Relaxed crystal structures

Al10Ge2O19 (Cmc21), relaxed in r2SCAN:
{"group": "Cmc2_1", "cell": {"a": 5.866, "b": 30.504, "c": 7.754}, "sites": [["Al", "4a", 0, 0.0236, 0], ["Al", "4a", 0, 0.0986, 0.3449], ["Al", "4a", 0, 0.2767, 0.0299], ["Al", "4a", 0, 0.3557, 0.3635], ["Al", "4a", 0, 0.4016, 0.8438], ["Al", "4a", 0, 0.4716, 0.5138], ["Al", "8b", 0.2431, 0.4411, 0.1712], ["Al", "8b", 0.2472, 0.3147, 0.6992], ["Ge", "4a", 0, 0.118, 0.9658], ["Ge", "4a", 0, 0.2552, 0.3871], ["O", "4a", 0, 0.0257, 0.6053], ["O", "4a", 0, 0.0758, 0.1267], ["O", "4a", 0, 0.0982, 0.7579], ["O", "4a", 0, 0.1535, 0.2719], ["O", "4a", 0, 0.2254, 0.139], ["O", "4a", 0, 0.282, 0.5899], ["O", "4a", 0, 0.3033, 0.2409], ["O", "4a", 0, 0.3428, 0.8011], ["O", "4a", 0, 0.4022, 0.2446], ["O", "4a", 0, 0.4275, 0.6506], ["O", "4a", 0, 0.4753, 0.0988], ["O", "8b", 0.2447, 0.1524, 0.9885], ["O", "8b", 0.2468, 0.0893, 0.4586], ["O", "8b", 0.2463, 0.2764, 0.8996], ["O", "8b", 0.249, 0.468, 0.3876]]}

AlTi2O5 (Cmcm), relaxed in r2SCANh:
{"group": "Cmcm", "cell": {"a": 3.695, "b": 9.836, "c": 9.464}, "sites": [["Al", "4c", 0, 0.1893, 0.25], ["Ti", "8f", 0, 0.1305, 0.5751], ["O", "4c", 0, 0.7391, 0.25], ["O", "8f", 0, 0.0563, 0.1159], ["O", "8f", 0, 0.3136, 0.0851]]}
